Relaxed surfaces of Sr3Mg4N4O (C2/m)

Miller indices refer to the conventional cell with roughly a = 13.9 Å, b = 3.6 Å, c = 14.5 Å, beta = 102.8°. A slab's termination, or an adsorbate's site, needn't be the most stable one. Unless it was free, the lattice is the bulk crystal's, which may come from another functional.

A (10-1) slab (16 Mg, 16 N, 4 O and 12 Sr atoms), relaxed in r2SCAN:
48
Lattice="3.6077 0 0 0 17.6912 0 0 0 25.561" pbc="T T F"
Mg 0 5.273 7.786
Mg 1.804 15.938 8.009
N 1.804 6.221 8.245
Sr 0 8.39 8.327
Sr 1.804 1.407 8.376
N 0 16.9 8.462
O 1.804 10.144 8.718
Sr 0 11.983 8.722
N 0 3.366 8.781
N 1.804 14.019 8.991
Mg 1.804 4.327 9.414
Mg 0 14.966 9.6
Mg 1.804 6.804 10.301
Mg 0 17.482 10.525
N 0 7.791 10.859
N 1.804 0.758 11.176
Sr 1.804 9.783 11.2
Sr 0 2.782 11.342
O 0 11.634 11.409
N 1.804 4.95 11.465
Sr 1.804 13.412 11.534
N 0 15.527 11.633
Mg 0 5.98 12.061
Mg 1.804 16.487 12.236
Mg 1.804 1.204 13.325
Mg 0 11.711 13.5
N 0 2.164 13.928
Sr 1.804 4.279 14.027
N 1.804 12.741 14.096
O 0 6.057 14.152
Sr 0 14.91 14.219
Sr 1.804 7.908 14.361
N 1.804 16.933 14.385
N 0 9.901 14.702
Mg 0 0.209 15.036
Mg 1.804 10.887 15.26
Mg 0 2.725 15.961
Mg 1.804 13.364 16.147
N 1.804 3.672 16.57
Sr 0 5.708 16.839
O 1.804 7.547 16.843
N 0 14.325 16.78
N 0 0.791 17.099
Sr 0 9.301 17.234
Sr 1.804 16.285 17.185
N 1.804 11.471 17.316
Mg 1.804 1.753 17.552
Mg 0 12.418 17.775
